Relaxed structures: P-4m2 CdZnTe2(112) [zincblende (110)] on Cc Cu2SiS3(010)

2 cells of CdZnTe2(112) on 3 of Cu2SiS3(010), with [1-10] along [001]; the film is strained by +1.0% and −0.9% in the plane and +0.0% along its normal. The learned potential PET-MAD placed the film on the substrate, for up to three pairs of terminations. DFT then relaxed up to 6 Å on each side of the interface, with the rest of the substrate held and the rest of the film rigid, and the same atoms of each slab alone.

The strained slab of P-4m2 CdZnTe2(112) [zincblende (110)] alone (20 Cd, 40 Te and 20 Zn atoms), relaxed in r2SCAN+rVV10:
80
Lattice="6.2664 0 0 0.339 17.8969 0 0 0 34.56" pbc="T T F"
Te 5.155 2.753 6.948
Te 5.325 11.702 6.947
Te 5.028 7.466 7.127
Te 5.197 16.414 7.128
Zn 6.257 0.583 7.819
Cd 6.335 5.113 7.779
Zn 6.427 9.532 7.819
Cd 6.505 14.061 7.779
Cd 3.682 2.874 9.33
Cd 3.852 11.822 9.329
Te 2.027 0.58 9.422
Zn 3.722 7.36 9.402
Te 2.196 9.529 9.422
Zn 3.892 16.308 9.403
Te 2.143 5.223 9.603
Te 2.313 14.171 9.604
Te 5.275 7.316 11.584
Te 5.445 16.263 11.584
Cd 0.436 0.679 11.742
Zn 0.534 5.146 11.724
Cd 0.606 9.627 11.742
Zn 0.705 14.093 11.724
Te 5.178 3.033 11.756
Te 5.348 11.981 11.756
Te 2.117 5.114 13.836
Te 2.287 14.063 13.836
Zn 3.646 2.954 13.928
Cd 3.731 7.421 13.932
Zn 3.815 11.902 13.928
Cd 3.9 16.369 13.932
Te 2.042 0.828 14.022
Te 2.211 9.777 14.022
Te 5.209 2.918 16.073
Te 5.378 11.866 16.073
Zn 0.471 0.757 16.165
Cd 0.556 5.224 16.168
Zn 0.64 9.706 16.165
Cd 0.725 14.173 16.168
Te 5.303 7.58 16.258
Te 5.472 16.529 16.258
Te 2.034 0.721 18.309
Te 2.204 9.67 18.309
Cd 3.647 3.028 18.404
Zn 3.732 7.51 18.401
Cd 3.817 11.976 18.404
Zn 3.901 16.458 18.401
Te 2.128 5.384 18.494
Te 2.297 14.332 18.494
Te 5.295 7.473 20.545
Te 5.465 16.422 20.545
Cd 0.473 0.832 20.641
Zn 0.557 5.313 20.637
Cd 0.642 9.78 20.641
Zn 0.727 14.262 20.637
Te 5.22 3.187 20.73
Te 5.389 12.136 20.73
Te 2.12 5.277 22.781
Te 2.29 14.225 22.781
Zn 3.649 3.117 22.873
Cd 3.734 7.584 22.877
Zn 3.818 12.065 22.873
Cd 3.903 16.532 22.877
Te 2.044 0.992 22.985
Te 2.213 9.941 22.985
Te 5.259 3.105 24.976
Te 5.428 12.053 24.976
Zn 0.5 0.938 25.167
Cd 0.642 5.403 25.212
Te 5.336 7.747 25.171
Zn 0.669 9.886 25.167
Cd 0.812 14.352 25.212
Te 5.506 16.695 25.171
Cd 3.19 3.153 26.803
Zn 3.293 7.692 26.762
Cd 3.36 12.102 26.803
Zn 3.463 16.641 26.762
Te 1.795 0.852 27.452
Te 1.965 9.8 27.452
Te 2.1 5.563 27.613
Te 2.269 14.511 27.613
